Relaxed point defects in BiSm3O6 (Ia-3)

Each is one defect in a periodic cell, named by the atoms that it adds and removes. Nearby atoms may have rearranged, and its site needn't be the most stable one. Unless it was free, the lattice is the bulk crystal's, which may come from another functional.

Bi in place of one O atom (Bi9O47Sm24, charge -1), loosely relaxed in r2SCAN:
80
Lattice="0 0 -10.975 0 10.975 0 10.975 0 0" pbc="T T T"
Sm 8.258 5.801 -10.908
Sm 5.488 2.826 -10.59
Sm 10.961 8.209 -10.611
O 3.952 1.155 -10.126
O 4.549 4.909 -9.893
O 9.327 9.628 -9.795
O 1.201 3.932 -9.683
O 7.266 4.136 -9.675
O 1.65 6.841 -9.722
O 4.264 9.234 -9.684
O 9.722 1.678 -9.614
O 6.752 7.176 -9.601
O 6.814 1.06 -9.456
O 9.698 6.646 -9.323
O 1.275 9.767 -9.347
Bi 2.113 1.987 -8.88
Sm 5.222 10.853 -8.409
Sm 0.345 5.433 -8.153
Sm 5.839 5.498 -8.189
Bi 2.69 8.227 -8.186
Bi 8.252 8.178 -8.188
Sm 10.538 10.928 -8.22
Bi 8.138 2.689 -8.132
Bi 4.297 2.815 -7.414
O 9.57 4.242 -7.168
O 6.834 9.785 -7.155
O 4.174 6.731 -7.12
O 1.202 1.03 -7.003
O 1.194 7.112 -6.781
O 9.816 9.323 -6.74
O 3.936 9.804 -6.678
O 9.322 1.244 -6.624
O 6.74 3.885 -6.562
O 7.146 6.843 -6.604
O 1.362 4.245 -6.482
Sm 10.929 2.708 -5.768
Sm 5.476 8.269 -5.833
Sm 8.269 5.163 -5.454
Sm 2.782 5.681 -5.537
Sm 8.236 10.593 -5.456
Sm 2.728 0.36 -5.442
Sm 0.035 8.211 -5.133
Sm 5.626 2.834 -4.794
O 1.62 9.689 -4.365
O 9.392 6.814 -4.268
O 7.228 1.288 -4.199
O 1.136 1.575 -4.152
O 4.361 7.097 -4.186
O 6.653 9.345 -4.155
O 9.806 3.881 -4.14
O 3.865 4.204 -4.129
O 4.249 1.151 -3.896
O 1.381 6.634 -3.854
O 9.635 9.74 -3.792
O 6.872 4.395 -3.707
Bi 2.793 8.201 -2.84
Bi 2.734 2.746 -2.679
Bi 8.295 2.739 -2.658
Sm 5.128 5.516 -2.668
Sm 10.673 5.481 -2.741
Bi 8.242 8.187 -2.727
Sm 0.334 10.941 -2.745
Sm 5.858 10.955 -2.696
O 1.319 4.237 -1.661
O 4.215 9.733 -1.658
O 9.685 1.183 -1.623
O 6.8 6.629 -1.534
O 4.255 3.773 -1.358
O 1.156 9.244 -1.372
O 6.704 1.686 -1.309
O 3.783 6.86 -1.267
O 9.785 7.102 -1.306
O 1.598 1.244 -1.183
O 7.12 9.623 -1.155
O 9.394 4.177 -1.142
Sm 10.968 2.706 -0.329
Sm 5.5 8.162 -0.321
Sm 2.713 10.49 -0.096
Sm 8.241 0.319 -0.008
Sm 2.743 5.242 -0.012

Bi in place of one O atom (Bi9O47Sm24, charge -3), loosely relaxed in r2SCAN:
80
Lattice="0 0 -10.975 0 10.975 0 10.975 0 0" pbc="T T T"
Sm 2.712 5.249 -10.961
Sm 8.293 5.798 -10.919
Sm 5.511 2.879 -10.649
Sm 10.961 8.209 -10.621
O 4.239 1.08 -10.531
O 4.599 5.03 -9.952
O 0.867 4.321 -9.924
O 9.301 9.642 -9.84
O 7.305 4.172 -9.655
O 1.738 6.95 -9.689
O 4.254 9.184 -9.69
O 9.709 1.675 -9.597
O 6.77 7.187 -9.63
O 6.85 1.112 -9.422
O 1.146 9.71 -9.37
O 9.682 6.706 -9.318
Bi 2.352 1.506 -8.808
Sm 5.179 10.893 -8.473
Sm 0.312 5.466 -8.162
Sm 5.845 5.546 -8.203
Bi 8.227 8.224 -8.217
Bi 2.648 8.313 -8.176
Sm 10.492 10.932 -8.218
Bi 8.106 2.701 -8.116
Bi 4.317 2.931 -7.489
O 9.566 4.262 -7.16
O 6.828 9.82 -7.167
O 4.176 6.78 -7.139
O 1.093 0.975 -6.927
O 1.205 7.169 -6.769
O 9.787 9.321 -6.735
O 9.281 1.261 -6.603
O 6.742 3.964 -6.561
O 7.177 6.877 -6.628
O 4.035 9.842 -6.583
O 1.349 4.327 -6.452
Sm 10.96 2.732 -5.816
Sm 5.487 8.291 -5.834
Sm 2.756 0.378 -5.491
Sm 8.277 5.183 -5.452
Sm 2.795 5.724 -5.547
Sm 8.211 10.601 -5.455
Sm 0.036 8.237 -5.128
Sm 5.656 2.827 -4.811
O 1.605 9.733 -4.401
O 7.207 1.268 -4.199
O 9.847 3.925 -4.18
O 3.867 4.189 -4.152
O 9.377 6.851 -4.247
O 4.384 7.093 -4.2
O 1.176 1.651 -4.134
O 6.661 9.34 -4.115
O 4.283 1.137 -3.923
O 1.372 6.653 -3.866
O 9.635 9.766 -3.784
O 6.891 4.399 -3.708
Bi 2.813 8.218 -2.866
Sm 0.361 0.004 -2.756
Sm 10.698 5.463 -2.751
Sm 5.85 0.003 -2.657
Bi 2.763 2.716 -2.656
Bi 8.371 2.723 -2.665
Sm 5.126 5.511 -2.689
Bi 8.256 8.21 -2.716
O 1.364 4.203 -1.745
O 4.215 9.689 -1.691
O 9.695 1.168 -1.618
O 6.812 6.622 -1.545
O 4.277 3.834 -1.368
O 1.166 9.233 -1.411
O 6.773 1.755 -1.339
O 3.74 6.862 -1.309
O 9.8 7.07 -1.321
O 1.59 1.213 -1.173
O 9.39 4.143 -1.166
O 7.087 9.644 -1.117
Sm 5.484 8.131 -0.332
Sm 0.061 2.716 -0.225
Sm 2.738 10.464 -0.093
Sm 8.233 0.355 0.001

Bi in place of one O atom (Bi9O47Sm24, charge +2, atomic moments summing to 0.8 μB), loosely relaxed in r2SCAN:
80
Lattice="0 0 -10.975 0 10.975 0 10.975 0 0" pbc="T T T"
Sm 2.736 5.194 -10.956
Sm 2.754 10.63 -10.973
Sm 5.54 2.714 -10.701
Sm 0.017 8.232 -10.673
O 7.086 4.193 -9.808
O 9.373 9.632 -9.785
O 1.028 4.064 -9.727
O 1.686 6.891 -9.698
O 6.712 7.238 -9.654
O 4.2 9.109 -9.723
O 4.016 1.193 -9.635
O 9.795 1.714 -9.612
O 6.937 0.969 -9.532
O 4.113 4.32 -9.36
O 9.688 6.656 -9.442
O 1.286 9.84 -9.399
Sm 5.383 10.549 -8.522
Bi 2.262 2.69 -8.379
Bi 8.283 2.628 -8.296
Sm 5.791 5.638 -8.288
Sm 0.234 5.547 -8.204
Bi 8.334 8.172 -8.191
Bi 2.627 8.269 -8.19
Sm 10.628 10.933 -8.229
Bi 5.059 2.479 -7.593
O 4.12 6.769 -7.178
O 6.951 9.692 -7.152
O 9.545 4.265 -7.145
O 1.293 1.124 -7.033
O 1.552 4.093 -6.773
O 1.136 7.067 -6.757
O 9.87 9.364 -6.772
O 9.326 1.317 -6.708
O 7.093 6.791 -6.686
O 4.074 9.903 -6.714
O 6.293 4.033 -6.553
Sm 10.909 2.727 -5.784
Sm 5.494 8.262 -5.83
Sm 8.19 5.165 -5.467
Sm 2.756 5.794 -5.527
Sm 8.259 10.63 -5.47
Sm 2.736 0.311 -5.44
Sm 0.016 8.23 -5.119
Sm 5.554 2.852 -4.675
O 9.347 6.79 -4.359
O 7.206 1.321 -4.257
O 1.67 9.68 -4.339
O 9.802 3.902 -4.188
O 3.777 4.213 -4.187
O 4.288 7.123 -4.224
O 6.682 9.354 -4.208
O 1.174 1.647 -4.142
O 4.202 1.162 -3.91
O 1.354 6.666 -3.868
O 9.674 9.787 -3.81
O 6.853 4.38 -3.693
Sm 10.65 5.513 -2.768
Bi 2.75 8.24 -2.767
Bi 8.243 8.201 -2.784
Sm 5.856 10.936 -2.763
Sm 0.374 0.004 -2.733
Bi 8.32 2.736 -2.702
Bi 2.701 2.766 -2.669
Sm 5.09 5.559 -2.703
O 1.337 4.304 -1.654
O 9.735 1.217 -1.643
O 6.783 6.671 -1.622
O 4.192 9.807 -1.637
O 6.71 1.637 -1.382
O 9.795 7.153 -1.37
O 4.296 3.866 -1.29
O 1.225 9.344 -1.334
O 9.368 4.199 -1.193
O 3.809 6.822 -1.202
O 7.145 9.629 -1.233
O 1.646 1.334 -1.099
Sm 10.964 2.79 -0.361
Sm 5.497 8.208 -0.421
Sm 8.315 0.243 -0.108
Sm 8.232 5.833 -0.028

Bi in place of one O atom (Bi9O47Sm24, charge +4, atomic moments summing to 0.8 μB), loosely relaxed in r2SCAN:
80
Lattice="0 0 -10.975 0 10.975 0 10.975 0 0" pbc="T T T"
Sm 2.732 5.149 -10.968
Sm 2.736 10.619 -10.935
Sm 5.474 2.792 -10.605
Sm 10.931 8.269 -10.605
O 7.042 4.241 -9.784
O 1.65 6.859 -9.765
O 4.315 9.166 -9.779
O 9.787 1.671 -9.655
O 6.706 7.312 -9.604
O 9.045 9.596 -9.552
O 3.803 1.307 -9.533
O 1.262 3.782 -9.54
O 6.728 1.07 -9.354
O 9.711 6.627 -9.404
Sm 6.569 9.604 -9.355
O 1.213 9.859 -9.383
O 4.143 4.351 -9.32
Sm 10.627 0.097 -8.201
Bi 8.24 2.83 -8.172
Sm 0.337 5.528 -8.217
Sm 5.798 5.578 -8.22
Bi 2.697 8.288 -8.245
Bi 2.66 2.955 -8.119
Bi 4.956 0.616 -7.807
Bi 8.658 7.975 -7.824
O 4.107 6.802 -7.16
O 7.018 9.616 -7.154
O 1.338 1.29 -7.102
O 9.575 4.363 -7.14
O 6.587 3.828 -6.815
O 1.096 7.162 -6.812
O 9.921 9.469 -6.689
O 3.91 9.915 -6.702
O 9.302 1.404 -6.646
O 1.556 4.242 -6.642
O 6.996 6.768 -6.549
Sm 10.923 2.804 -5.768
Sm 5.456 8.306 -5.797
Sm 2.725 5.892 -5.491
Sm 2.577 0.318 -5.373
Sm 8.173 5.165 -5.432
Sm 8.254 10.683 -5.406
Sm 5.532 2.809 -5.059
Sm 10.968 8.231 -5.07
O 3.832 4.189 -4.358
O 7.121 1.353 -4.253
O 1.583 9.673 -4.283
O 9.773 3.952 -4.154
O 9.22 6.883 -4.235
O 4.266 7.17 -4.176
O 1.104 1.647 -4.13
O 6.642 9.427 -4.142
O 4.168 1.185 -3.993
O 1.269 6.652 -3.874
O 6.76 4.267 -3.848
O 9.638 9.801 -3.776
Sm 5.073 5.447 -2.798
Bi 2.66 8.216 -2.756
Sm 0.334 0.01 -2.681
Sm 5.793 0.044 -2.715
Bi 2.697 2.769 -2.714
Bi 8.248 2.805 -2.722
Sm 10.625 5.505 -2.695
Bi 8.257 8.238 -2.73
O 6.753 6.62 -1.675
O 4.107 9.76 -1.71
O 9.723 1.271 -1.646
O 1.307 4.297 -1.601
O 6.715 1.72 -1.288
O 4.271 3.816 -1.299
O 3.707 6.7 -1.311
O 9.761 7.183 -1.321
O 1.166 9.368 -1.26
O 1.701 1.341 -1.143
O 9.35 4.202 -1.128
O 6.927 9.78 -0.842
Sm 5.302 8.079 -0.617
Sm 0.029 2.77 -0.317
Sm 8.311 0.519 -0.093
Sm 8.195 5.865 -0.004

Bi in place of one O atom (Bi9O47Sm24, charge -2, atomic moments summing to 0.7 μB), loosely relaxed in r2SCAN:
80
Lattice="0 0 -10.975 0 10.975 0 10.975 0 0" pbc="T T T"
Sm 8.276 5.814 -10.925
Sm 5.522 2.868 -10.639
Sm 10.961 8.209 -10.624
O 4.118 1.149 -10.368
O 4.563 4.955 -9.906
O 1.035 4.133 -9.822
O 9.322 9.639 -9.826
O 7.303 4.167 -9.667
O 1.695 6.902 -9.718
O 4.25 9.233 -9.7
O 9.727 1.675 -9.613
O 6.752 7.186 -9.621
O 6.853 1.086 -9.45
O 1.215 9.721 -9.355
O 9.692 6.678 -9.331
Bi 2.242 1.736 -8.848
Sm 5.212 10.878 -8.456
Sm 0.335 5.437 -8.178
Sm 5.85 5.524 -8.199
Bi 8.242 8.206 -8.208
Bi 2.666 8.254 -8.189
Sm 10.52 10.932 -8.227
Bi 8.136 2.695 -8.13
Bi 4.355 2.837 -7.443
O 9.574 4.256 -7.164
O 6.832 9.805 -7.174
O 4.185 6.742 -7.124
O 1.136 1.014 -6.957
O 1.202 7.146 -6.783
O 9.799 9.327 -6.748
O 9.302 1.254 -6.622
O 6.749 3.937 -6.557
O 7.167 6.872 -6.621
O 3.985 9.831 -6.65
O 1.358 4.291 -6.465
Sm 10.945 2.726 -5.794
Sm 5.477 8.287 -5.844
Sm 2.747 0.375 -5.47
Sm 8.282 5.187 -5.457
Sm 2.786 5.71 -5.537
Sm 8.224 10.603 -5.464
Sm 0.042 8.236 -5.139
Sm 5.652 2.847 -4.781
O 1.617 9.723 -4.387
O 9.388 6.848 -4.264
O 7.225 1.285 -4.203
O 9.829 3.913 -4.165
O 4.366 7.117 -4.196
O 1.171 1.629 -4.139
O 3.862 4.204 -4.137
O 6.658 9.347 -4.143
O 4.277 1.149 -3.923
O 1.372 6.656 -3.871
O 9.638 9.761 -3.799
O 6.888 4.425 -3.711
Bi 2.802 8.223 -2.851
Sm 10.688 5.483 -2.756
Sm 0.346 10.973 -2.757
Bi 2.757 2.734 -2.661
Bi 8.338 2.741 -2.667
Sm 5.128 5.534 -2.686
Bi 8.25 8.207 -2.731
Sm 5.858 10.973 -2.684
O 1.347 4.227 -1.731
O 4.206 9.73 -1.683
O 9.686 1.188 -1.639
O 6.802 6.645 -1.544
O 4.284 3.828 -1.37
O 1.154 9.256 -1.393
O 6.742 1.725 -1.336
O 3.767 6.876 -1.287
O 9.796 7.093 -1.321
O 1.579 1.239 -1.171
O 9.395 4.175 -1.161
O 7.098 9.644 -1.141
Sm 0.024 2.74 -0.282
Sm 5.488 8.166 -0.331
Sm 2.716 10.491 -0.093
Sm 8.249 0.339 -0.018
Sm 2.725 5.24 -0.002

Bi in place of one Sm atom (Bi9O48Sm23, charge +2), loosely relaxed in r2SCAN:
80
Lattice="0 0 -10.975 0 10.975 0 10.975 0 0" pbc="T T T"
Sm 5.469 2.742 -10.663
Sm 10.951 8.233 -10.61
O 3.883 1.306 -9.813
O 7.03 4.238 -9.825
O 1.629 6.871 -9.785
O 1.167 3.896 -9.685
O 10.036 1.448 -9.639
O 6.714 7.2 -9.574
O 4.255 9.343 -9.628
O 9.331 9.721 -9.583
O 9.653 6.652 -9.366
O 6.84 1.237 -9.321
O 4.1 4.261 -9.284
O 1.156 9.955 -9.28
Bi 2.727 2.731 -8.32
Bi 8.206 2.854 -8.307
Sm 5.165 0.002 -8.23
Sm 0.343 5.491 -8.231
Sm 5.787 5.483 -8.23
Bi 8.197 8.115 -8.161
Bi 10.592 10.97 -8.231
Bi 2.731 8.245 -8.147
O 1.139 1.01 -7.166
O 4.107 6.714 -7.176
O 9.661 4.323 -7.096
O 6.835 9.738 -7.136
O 9.324 1.254 -6.885
O 6.723 3.769 -6.892
O 4.253 1.64 -6.836
O 1.174 7.093 -6.784
O 10.023 9.519 -6.83
O 1.629 4.109 -6.677
O 3.883 9.669 -6.651
O 7.038 6.735 -6.642
Sm 10.951 2.746 -5.855
Sm 5.47 8.233 -5.804
Sm 2.739 0.331 -5.484
Sm 8.24 5.134 -5.463
Sm 2.728 5.803 -5.478
Sm 8.224 10.631 -5.487
Sm 5.488 2.72 -5.172
Sm 0.056 8.23 -5.112
O 7.17 1.316 -4.346
O 3.887 4.168 -4.336
O 9.347 6.809 -4.328
O 1.669 9.654 -4.273
O 1.181 1.629 -4.214
O 9.796 3.823 -4.169
O 4.279 7.116 -4.17
O 6.683 9.354 -4.183
O 4.196 1.171 -3.884
O 6.797 4.291 -3.878
O 9.667 9.794 -3.883
O 1.321 6.666 -3.844
Bi 2.755 2.754 -2.779
Sm 0.352 0.003 -2.742
Sm 5.842 0 -2.746
Bi 8.243 2.744 -2.735
Sm 5.152 5.488 -2.745
Sm 10.63 5.488 -2.744
Bi 2.755 8.219 -2.715
Bi 8.243 8.236 -2.749
O 9.665 1.187 -1.606
O 1.324 4.312 -1.645
O 6.796 6.69 -1.613
O 4.194 9.807 -1.606
O 6.679 1.612 -1.302
O 4.286 3.87 -1.316
O 9.801 7.142 -1.314
O 1.169 9.364 -1.267
O 1.676 1.33 -1.218
O 9.346 4.164 -1.161
O 3.881 6.813 -1.16
O 7.17 9.659 -1.138
Sm 0.058 2.748 -0.377
Sm 5.482 8.257 -0.317
Sm 8.228 0.346 -0.001
Sm 2.73 5.176 -0.012
Sm 8.233 5.838 -0.028
Sm 2.736 10.645 -0.004

Bi in place of one Sm atom (Bi9O48Sm23, charge +1, atomic moments summing to 0.9 μB), relaxed in r2SCAN:
80
Lattice="0 0 -10.975 0 10.975 0 10.975 0 0" pbc="T T T"
Sm 5.481 2.747 -10.643
Sm 10.962 8.225 -10.626
O 3.861 1.315 -9.802
O 7.074 4.209 -9.813
O 1.634 6.834 -9.792
O 9.891 1.561 -9.659
O 1.181 3.869 -9.672
O 9.305 9.653 -9.73
O 6.693 7.166 -9.618
O 4.285 9.343 -9.649
O 9.661 6.65 -9.36
O 6.823 1.213 -9.323
O 4.136 4.283 -9.306
O 1.251 9.861 -9.315
Bi 2.744 2.746 -8.275
Bi 8.221 2.798 -8.251
Sm 5.151 0 -8.232
Bi 10.623 0 -8.231
Sm 0.35 5.49 -8.231
Sm 5.819 5.486 -8.23
Bi 2.742 8.231 -8.192
Bi 8.219 8.175 -8.213
O 4.141 6.695 -7.156
O 1.247 1.114 -7.139
O 9.665 4.324 -7.102
O 6.821 9.762 -7.136
O 4.283 1.635 -6.818
O 6.698 3.806 -6.847
O 1.184 7.114 -6.793
O 9.886 9.409 -6.807
O 9.304 1.326 -6.732
O 1.637 4.145 -6.672
O 7.077 6.767 -6.653
O 3.863 9.66 -6.662
Sm 10.966 2.754 -5.838
Sm 5.483 8.23 -5.819
Sm 2.745 0.337 -5.484
Sm 8.233 5.144 -5.472
Sm 2.742 5.819 -5.484
Sm 8.227 10.625 -5.487
Sm 5.488 2.732 -5.153
Sm 0.029 8.231 -5.124
O 7.144 1.313 -4.316
O 3.866 4.168 -4.318
O 9.347 6.806 -4.317
O 1.652 9.658 -4.29
O 1.186 1.635 -4.188
O 9.794 3.839 -4.165
O 4.295 7.119 -4.173
O 6.675 9.349 -4.18
O 4.183 1.177 -3.866
O 6.797 4.301 -3.868
O 9.66 9.79 -3.858
O 1.324 6.665 -3.849
Bi 2.751 2.748 -2.76
Sm 0.348 0.001 -2.744
Sm 5.84 0.001 -2.745
Bi 8.235 2.745 -2.739
Sm 5.147 5.487 -2.744
Sm 10.632 5.488 -2.745
Bi 2.752 8.227 -2.73
Bi 8.235 8.234 -2.747
O 9.659 1.188 -1.633
O 1.323 4.312 -1.64
O 6.798 6.675 -1.623
O 4.182 9.799 -1.625
O 6.67 1.624 -1.305
O 4.3 3.863 -1.312
O 9.798 7.131 -1.321
O 1.18 9.349 -1.296
O 1.654 1.32 -1.201
O 9.348 4.169 -1.172
O 3.862 6.812 -1.173
O 7.144 9.662 -1.169
Sm 0.031 2.746 -0.363
Sm 5.488 8.243 -0.339
Sm 8.227 0.35 -0.001
Sm 2.74 5.158 -0.007
Sm 8.231 5.833 -0.016
Sm 2.744 10.639 -0.006
